Relaxed point defects in Ba2C3 (Pnnm)

Each is one defect in a periodic cell, named by the atoms that it adds and removes. Nearby atoms may have rearranged, and its site needn't be the most stable one. Unless it was free, the lattice is the bulk crystal's, which may come from another functional.

N in place of one C atom (Ba20C29N, charge +1), relaxed in r2SCAN:
50
Lattice="7.5398 6.7934 0 7.5398 -6.7934 -4.5699 0 6.7934 -9.1398" pbc="T T T"
Ba 9.44 6.511 -11.495
C 11.004 2.099 -11.405
C 3.767 3.392 -11.414
C 11.312 3.391 -11.423
C 11.623 4.684 -11.439
Ba 13.251 7.069 -11.405
C 10.986 8.895 -11.4
C 7.853 12.241 -9.155
C 7.854 -1.258 -9.146
C 7.558 0.037 -9.135
C 7.247 1.331 -9.123
Ba 9.477 3.137 -9.147
Ba 5.62 3.674 -9.145
Ba 13.171 3.678 -9.136
C 7.842 5.659 -9.148
C 7.519 6.92 -9.137
N 7.153 8.143 -9.126
Ba 9.444 9.885 -9.134
Ba 5.598 10.477 -9.141
C 7.526 13.531 -9.146
Ba 13.226 0.265 -6.871
C 3.45 2.114 -6.862
C 10.989 2.113 -6.87
C 3.769 3.405 -6.863
C 11.31 3.402 -6.863
C 4.097 4.694 -6.865
C 11.63 4.693 -6.859
Ba 1.837 6.514 -6.867
Ba 9.391 -0.27 -6.849
Ba 5.722 0.274 -6.846
Ba 9.443 6.52 -6.798
Ba 5.683 7.058 -6.831
C 7.217 -5.557 -4.567
Ba 9.445 -3.706 -4.577
Ba 5.616 -3.166 -4.576
C 7.845 -1.321 -4.565
Ba 9.46 3.126 -4.574
Ba 1.928 3.155 -4.556
Ba 5.62 3.644 -4.566
C 7.841 5.496 -4.609
C 7.539 6.791 -4.595
C 7.239 8.086 -4.591
C 7.534 -0.029 -4.548
C 7.232 1.267 -4.521
C 4.09 -2.112 -2.287
Ba 1.828 -0.288 -2.29
Ba 5.676 0.252 -2.289
C 3.47 2.086 -2.278
C 3.772 3.381 -2.279
C 4.078 4.674 -2.28
